Relaxed structures: Pm-3m FeNi3(111) on R-3 MgTiO3(0001)

1 cell of FeNi3(111) on 1 of MgTiO3(0001), with [1-10] along [1-210]; the film is strained by +1.8% and +1.8% in the plane and −2.0% along its normal. The learned potential PET-MAD placed the film on the substrate, for up to three pairs of terminations. DFT then relaxed up to 6 Å on each side of the interface, with the rest of the substrate held and the rest of the film rigid, and the same atoms of each slab alone.

The interface (6 Fe, 8 Mg, 18 Ni, 24 O and 8 Ti atoms), relaxed in r2SCAN+rVV10:
64
Lattice="5.0446 0 0 -2.5223 4.3688 0 0 0 43.2" pbc="T T F"
Mg 2.52 4.367 7.165
O 1.862 0.048 7.494
O 4.069 1.589 7.494
O 1.63 2.729 7.496
Ti -0.003 2.912 8.318
Ti 2.519 1.456 8.827
O 0.848 1.59 9.692
O -1.569 2.838 9.691
O 0.72 4.308 9.691
Mg 0 0.001 10.643
Mg 0 2.913 11.185
O 1.538 0.084 12.108
O 4.203 1.29 12.108
O 1.826 2.995 12.108
Ti 2.522 1.456 12.91
Ti 0 0 13.524
O 3.364 0.166 14.326
O 0.984 1.372 14.326
O 3.219 2.83 14.326
Mg 0 2.913 15.222
Mg 2.522 1.456 15.814
O -0.697 1.538 16.71
O 1.538 2.996 16.71
O -0.842 4.203 16.71
Ti 0 0 17.512
Ti 0 2.913 18.126
O 0.697 1.374 18.928
O -1.68 3.078 18.928
O 0.984 4.285 18.928
Mg 2.53 1.461 19.827
Mg 0.024 0.005 20.398
O 1.852 0.084 21.337
O 4.118 1.543 21.326
O 1.7 2.798 21.331
Ti 0.015 2.909 22.212
Ti 2.543 1.475 22.677
O 0.914 1.679 23.494
O -1.509 2.793 23.492
O 3.172 0.007 23.654
Mg 0.053 0.016 23.965
Fe 3.016 0.228 25.965
Ni -0.79 2.431 26.121
Ni 1.767 2.42 26.169
Ni 0.516 0.248 26.333
Ni 4.278 1.01 28.137
Fe 3.044 3.146 28.131
Ni 0.516 3.195 28.085
Ni 1.818 0.995 28.151
Fe 0.536 1.736 30.109
Ni -0.722 3.915 30.127
Ni 1.793 3.918 30.121
Ni 3.06 1.733 30.151
Ni 0.54 0.278 32.13
Fe 3.062 0.278 32.13
Ni -0.721 2.462 32.13
Ni 1.801 2.462 32.13
Ni 1.801 1.006 34.114
Ni 4.324 1.006 34.114
Ni 0.54 3.19 34.114
Fe 3.063 3.19 34.114
Fe 0.54 1.734 36.097
Ni 3.063 1.734 36.097
Ni -0.721 3.918 36.097
Ni 1.801 3.918 36.097

The strained slab of Pm-3m FeNi3(111) alone (6 Fe and 18 Ni atoms), relaxed in r2SCAN+rVV10:
24
Lattice="5.0446 0 0 -2.5223 4.3688 0 0 0 23.04" pbc="T T F"
Fe 3.111 0.28 6.541
Ni 0.589 0.27 6.559
Ni -0.682 2.47 6.558
Ni 1.858 2.47 6.559
Ni 1.851 1.008 8.521
Ni 4.37 1.008 8.52
Ni 0.588 3.195 8.52
Fe 3.111 3.193 8.482
Fe 0.58 1.741 10.516
Ni 3.103 1.742 10.513
Ni -0.682 3.925 10.513
Ni 1.843 3.925 10.514
Ni 0.583 0.283 12.512
Fe 3.105 0.283 12.512
Ni -0.678 2.468 12.512
Ni 1.844 2.468 12.512
Ni 1.844 1.012 14.496
Ni 4.366 1.012 14.496
Ni 0.583 3.196 14.496
Fe 3.105 3.196 14.496
Fe 0.583 1.74 16.479
Ni 3.105 1.74 16.479
Ni -0.678 3.924 16.479
Ni 1.844 3.924 16.479
